Relaxed structures: R3m NiS(11-20) on R3m MoS2(0001)

3 cells of NiS(11-20) on 6 of MoS2(0001), with [0001] along [1-210]; the film is strained by +1.9% and +0.7% in the plane and −0.8% along its normal. The learned potential PET-MAD placed the film on the substrate, for up to three pairs of terminations. DFT then relaxed up to 6 Å on each side of the interface, with the rest of the substrate held and the rest of the film rigid, and the same atoms of each slab alone.

The interface (24 Mo, 27 Ni and 75 S atoms), relaxed in r2SCAN+rVV10:
126
Lattice="3.1776 0 0 0 16.5111 0 0 0 50.4" pbc="T T F"
S 1.587 0.926 6.527
S 3.175 3.678 6.527
S 1.587 6.43 6.527
S 3.175 9.182 6.527
S 1.587 11.934 6.527
S 3.175 14.686 6.527
Mo 3.175 0.009 8.081
Mo 1.586 2.76 8.081
Mo 3.175 5.512 8.081
Mo 1.586 8.264 8.081
Mo 3.175 11.016 8.081
Mo 1.586 13.768 8.081
S 1.587 0.927 9.635
S 3.176 3.679 9.635
S 1.587 6.431 9.635
S 3.176 9.183 9.635
S 1.587 11.935 9.635
S 3.176 14.687 9.635
S 0 0 12.67
S 1.589 2.752 12.67
S 0 5.504 12.67
S 1.589 8.255 12.67
S 0 11.007 12.67
S 1.589 13.759 12.67
Mo 0 1.835 14.224
Mo 1.589 4.586 14.224
Mo 0 7.338 14.224
Mo 1.589 10.09 14.224
Mo 0 12.842 14.224
Mo 1.589 15.594 14.224
S 0 0 15.779
S 1.589 2.752 15.779
S 0 5.504 15.779
S 1.589 8.255 15.779
S 0 11.007 15.779
S 1.589 13.759 15.779
S 0 1.835 18.873
S 1.589 4.586 18.873
S 0 7.338 18.873
S 1.589 10.09 18.873
S 0 12.842 18.873
S 1.589 15.594 18.873
Mo 1.589 0.917 20.427
Mo 0 3.669 20.427
Mo 1.589 6.421 20.427
Mo 0 9.173 20.427
Mo 1.589 11.925 20.427
Mo 0 14.677 20.427
S 0 1.835 21.982
S 1.589 4.586 21.982
S 0 7.338 21.982
S 1.589 10.09 21.982
S 0 12.842 21.982
S 1.589 15.594 21.982
S 1.59 0.931 25.033
S 3.165 3.669 25.028
S 1.578 6.421 25.005
S 0.002 9.171 24.981
S 1.593 11.948 24.974
S 0.001 14.698 25.01
Mo 1.589 8.267 26.545
Mo 0.004 11.017 26.515
Mo 0.003 0.007 26.578
Mo 1.577 2.763 26.59
Mo 3.164 5.516 26.562
Mo 1.59 13.768 26.554
S 1.594 0.916 28.14
S 3.159 3.7 28.132
S 1.573 6.44 28.115
S 0.006 9.204 28.084
S 1.594 11.914 28.076
S 0.001 14.673 28.119
S 1.481 13.307 31.005
S 0.668 2.374 31.088
S 2.719 7.854 31.077
Ni 2.208 0.88 31.592
Ni 1.092 6.367 31.596
Ni 3.046 11.897 31.604
S 2.655 5.197 32.518
S 1.445 10.692 32.464
S 0.592 16.214 32.514
Ni 2.508 3.018 32.782
Ni 1.378 8.515 32.769
Ni 0.436 14.047 32.807
Ni 2.619 0.946 34.055
Ni 1.519 6.452 34.057
Ni 0.528 11.976 34.07
S 0.946 2.55 34.309
S 3.013 8.062 34.302
S 2.051 13.566 34.312
S 2.015 5.293 35.863
S 0.971 10.795 35.866
S 3.082 16.299 35.864
Ni 0.512 3.651 36.206
Ni 2.631 9.155 36.206
Ni 1.571 14.659 36.206
Ni 1.565 0.308 37.447
S 2.024 2.533 37.446
Ni 0.506 5.812 37.447
S 0.965 8.037 37.446
Ni 2.625 11.315 37.447
S 3.083 13.54 37.446
Ni 0.512 3.649 38.688
Ni 2.631 9.153 38.688
Ni 1.571 14.656 38.688
S 2.021 5.285 39.022
S 0.962 10.789 39.022
S 3.08 16.293 39.022
S 0.873 2.565 40.591
S 2.991 8.069 40.591
S 1.932 13.573 40.591
Ni 2.632 0.942 40.793
Ni 1.573 6.446 40.793
Ni 0.513 11.949 40.793
Ni 2.408 2.977 42.109
Ni 1.349 8.48 42.109
Ni 0.29 13.984 42.109
S 2.319 5.117 42.419
S 1.26 10.62 42.419
S 0.201 16.124 42.419
Ni 1.787 0.809 43.242
Ni 0.728 6.313 43.242
Ni 2.846 11.817 43.242
S 0.211 2.165 43.933
S 2.329 7.669 43.933
S 1.27 13.172 43.933

The strained slab of R3m NiS(11-20) alone (27 Ni and 27 S atoms), relaxed in r2SCAN+rVV10:
54
Lattice="3.1776 0 0 0 16.5111 0 0 0 26.88" pbc="T T F"
S 0.331 2.297 6.952
S 2.448 7.8 6.951
S 1.391 13.304 6.952
Ni 1.907 0.913 7.6
Ni 0.847 6.417 7.6
Ni 2.966 11.921 7.6
S 2.436 5.214 8.457
S 1.379 10.718 8.457
S 0.319 16.222 8.457
Ni 2.467 3.06 8.777
Ni 1.409 8.563 8.777
Ni 0.349 14.067 8.777
Ni 2.603 1.008 10.064
Ni 1.544 6.511 10.064
Ni 0.485 12.015 10.064
S 0.933 2.6 10.293
S 3.052 8.104 10.293
S 1.993 13.608 10.293
S 2.039 5.337 11.855
S 0.98 10.84 11.855
S 3.098 16.344 11.855
Ni 0.533 3.701 12.199
Ni 2.651 9.205 12.199
Ni 1.592 14.708 12.199
Ni 1.586 0.358 13.439
S 2.045 2.583 13.439
Ni 0.527 5.862 13.439
S 0.986 8.086 13.439
Ni 2.645 11.365 13.439
S 3.104 13.59 13.439
Ni 0.533 3.699 14.68
Ni 2.651 9.203 14.68
Ni 1.592 14.706 14.68
S 2.042 5.335 15.015
S 0.983 10.839 15.015
S 3.101 16.343 15.015
S 0.894 2.615 16.584
S 3.012 8.119 16.584
S 1.953 13.623 16.584
Ni 2.653 0.992 16.785
Ni 1.594 6.495 16.785
Ni 0.534 11.999 16.785
Ni 2.429 3.027 18.102
Ni 1.37 8.53 18.102
Ni 0.31 14.034 18.102
S 2.34 5.167 18.411
S 1.28 10.67 18.411
S 0.221 16.174 18.411
Ni 1.808 0.859 19.235
Ni 0.749 6.363 19.235
Ni 2.867 11.867 19.235
S 0.231 2.215 19.925
S 2.35 7.719 19.925
S 1.29 13.222 19.925

The strained slab of R3m NiS(11-20) alone (27 Ni and 27 S atoms), relaxed in r2SCAN+rVV10:
54
Lattice="3.1776 0 0 0 16.5111 0 0 0 25.92" pbc="T T F"
S 3.13 4.783 6.56
S 1.396 10.222 6.585
S 2.551 15.702 6.563
Ni 0.956 0.515 7.245
Ni 2.988 11.534 7.301
Ni 1.522 5.878 7.516
S 2.551 1.823 7.904
S 1.419 12.883 7.934
S 2.999 7.5 8.166
Ni 3.126 3.812 8.525
Ni 2.211 14.829 8.544
Ni 1.226 9.28 8.571
S 1.519 4.841 9.718
Ni 1.283 7.064 9.828
S 2.751 10.345 9.764
S 0.553 15.822 9.789
Ni 0.171 1.48 9.894
Ni 2.383 12.51 9.852
Ni 0.144 3.695 11.01
Ni 1.261 9.234 11.024
Ni 2.278 14.695 11.02
S 1.655 2.076 11.351
S 2.758 7.57 11.356
S 0.624 13.094 11.369
S 0.625 4.822 12.898
S 1.684 10.325 12.898
S 2.743 15.829 12.898
Ni 1.235 0.952 13.234
Ni 2.294 6.456 13.234
Ni 0.176 11.96 13.234
S 2.747 2.07 14.474
Ni 2.288 4.295 14.474
S 0.628 7.574 14.474
Ni 0.17 9.799 14.474
S 1.688 13.078 14.474
Ni 1.229 15.303 14.474
Ni 1.198 0.955 15.696
Ni 2.257 6.459 15.696
Ni 0.138 11.962 15.696
S 0.714 4.787 16.021
S 1.773 10.291 16.021
S 2.833 15.795 16.021
S 1.223 1.885 17.712
S 2.283 7.389 17.712
S 0.164 12.893 17.712
Ni 0.842 3.944 18.022
Ni 1.901 9.448 18.022
Ni 2.96 14.951 18.022
Ni 2.834 0.76 18.614
Ni 0.716 6.264 18.614
Ni 1.775 11.768 18.614
S 2.349 4.834 19.355
S 0.231 10.338 19.355
S 1.29 15.841 19.355

The interface (24 Mo, 27 Ni and 75 S atoms), relaxed in r2SCAN+rVV10:
126
Lattice="3.1776 0 0 0 16.5111 0 0 0 50.4" pbc="T T F"
S 1.587 0.926 6.92
S 3.175 3.678 6.92
S 1.587 6.43 6.92
S 3.175 9.182 6.92
S 1.587 11.934 6.92
S 3.175 14.686 6.92
Mo 3.175 0.009 8.474
Mo 1.586 2.76 8.474
Mo 3.175 5.512 8.474
Mo 1.586 8.264 8.474
Mo 3.175 11.016 8.474
Mo 1.586 13.768 8.474
S 1.587 0.927 10.028
S 3.176 3.679 10.028
S 1.587 6.431 10.028
S 3.176 9.183 10.028
S 1.587 11.935 10.028
S 3.176 14.687 10.028
S 0 0 13.063
S 1.589 2.752 13.063
S 0 5.504 13.063
S 1.589 8.255 13.063
S 0 11.007 13.063
S 1.589 13.759 13.063
Mo 0 1.835 14.617
Mo 1.589 4.586 14.617
Mo 0 7.338 14.617
Mo 1.589 10.09 14.617
Mo 0 12.842 14.617
Mo 1.589 15.594 14.617
S 0 0 16.172
S 1.589 2.752 16.172
S 0 5.504 16.172
S 1.589 8.255 16.172
S 0 11.007 16.172
S 1.589 13.759 16.172
S 0 1.835 19.266
S 1.589 4.586 19.266
S 0 7.338 19.266
S 1.589 10.09 19.266
S 0 12.842 19.266
S 1.589 15.594 19.266
Mo 1.589 0.917 20.82
Mo 0 3.669 20.82
Mo 1.589 6.421 20.82
Mo 0 9.173 20.82
Mo 1.589 11.925 20.82
Mo 0 14.677 20.82
S 0 1.835 22.375
S 1.589 4.586 22.375
S 0 7.338 22.375
S 1.589 10.09 22.375
S 0 12.842 22.375
S 1.589 15.594 22.375
S 1.575 0.944 25.425
S 1.609 6.424 25.438
S 1.58 11.906 25.383
S 3.176 14.665 25.398
S 3.153 3.644 25.477
S 0.022 9.123 25.459
Mo 3.17 10.988 26.941
Mo 1.589 13.742 26.948
Mo 3.168 16.5 26.95
Mo 1.557 2.744 27.042
Mo 0.015 5.493 26.981
Mo 1.616 8.245 27.034
S 1.575 0.863 28.517
S 1.621 6.385 28.52
S 1.567 11.9 28.464
S 0.004 14.665 28.514
S 3.13 3.696 28.619
S 0.04 9.204 28.612
Ni 2.796 3.76 31.027
S 3.177 1.641 31.088
Ni 0.536 9.303 31.068
S 2.174 12.743 31.147
S 1.008 7.213 31.158
Ni 1.629 14.771 31.366
Ni 2.665 6.068 32.144
Ni 0.591 11.607 32.147
Ni 1.627 0.628 32.201
S 1.072 4.47 32.421
S 2.065 9.978 32.422
S 3.157 15.551 32.581
S 2.126 1.751 34.087
S 3.168 7.211 34.068
S 1.049 12.715 34.091
Ni 0.617 3.388 34.403
Ni 1.659 8.871 34.391
Ni 2.724 14.381 34.448
S 2.124 4.505 35.63
S 3.175 9.993 35.621
Ni 0.615 1.218 35.66
Ni 1.665 6.715 35.652
Ni 2.721 12.207 35.657
S 1.075 15.508 35.662
Ni 0.613 3.378 36.891
Ni 1.672 8.881 36.891
Ni 2.731 14.385 36.891
S 2.122 1.741 37.225
S 0.003 7.245 37.225
S 1.063 12.749 37.225
S 1.062 4.493 38.772
S 2.121 9.997 38.772
S 0.002 15.501 38.772
Ni 1.634 0.601 39.103
Ni 2.693 6.104 39.103
Ni 0.574 11.608 39.103
S 3.082 1.747 40.309
S 0.964 7.25 40.309
S 2.023 12.754 40.309
Ni 2.819 3.962 40.354
Ni 0.701 9.466 40.354
Ni 1.76 14.97 40.354
Ni 1.51 0.758 41.573
Ni 2.569 6.261 41.573
Ni 0.45 11.765 41.573
S 1.387 4.416 42.024
S 2.446 9.92 42.024
S 0.328 15.424 42.024
Ni 2.993 3.09 42.877
Ni 0.875 8.594 42.877
Ni 1.934 14.098 42.877
S 1.425 1.785 43.525
S 2.484 7.289 43.525
S 0.365 12.793 43.525

The strained slab of R3m NiS(11-20) alone (27 Ni and 27 S atoms), relaxed in r2SCAN+rVV10:
54
Lattice="3.1776 0 0 0 16.5111 0 0 0 25.92" pbc="T T F"
S 1.67 7.247 6.628
S 3.109 12.906 6.597
S 0.11 1.566 6.675
Ni 0.072 8.687 7.341
Ni 1.557 14.379 7.259
Ni 1.751 2.918 7.613
Ni 1.647 0.421 7.889
Ni 0.092 6.385 7.908
Ni 1.518 12.042 7.856
S 0.174 4.274 8.166
S 1.651 9.901 8.175
S 3.156 15.469 8.386
S 1.95 1.722 9.815
S 0.103 7.241 9.886
S 1.328 12.755 9.892
Ni 0.364 3.341 10.216
Ni 1.617 8.899 10.221
Ni 2.83 14.38 10.275
S 1.963 4.501 11.369
Ni 1.691 6.711 11.432
S 3.155 10.006 11.421
Ni 2.843 12.203 11.425
Ni 0.563 1.198 11.479
S 1.083 15.519 11.52
Ni 0.603 3.378 12.705
Ni 1.662 8.882 12.705
Ni 2.721 14.386 12.705
S 2.111 1.742 13.04
S 3.171 7.246 13.04
S 1.052 12.75 13.04
S 1.051 4.494 14.586
S 2.11 9.998 14.586
S 3.17 15.502 14.586
Ni 1.623 0.602 14.918
Ni 2.682 6.105 14.918
Ni 0.564 11.609 14.918
S 3.072 1.748 16.124
S 0.954 7.251 16.124
S 2.013 12.755 16.124
Ni 2.809 3.963 16.168
Ni 0.691 9.467 16.168
Ni 1.75 14.971 16.168
Ni 1.499 0.758 17.388
Ni 2.559 6.262 17.388
Ni 0.44 11.766 17.388
S 1.377 4.417 17.839
S 2.436 9.921 17.839
S 0.318 15.425 17.839
Ni 2.983 3.091 18.691
Ni 0.865 8.595 18.691
Ni 1.924 14.099 18.691
S 1.414 1.786 19.34
S 2.474 7.29 19.34
S 0.355 12.794 19.34
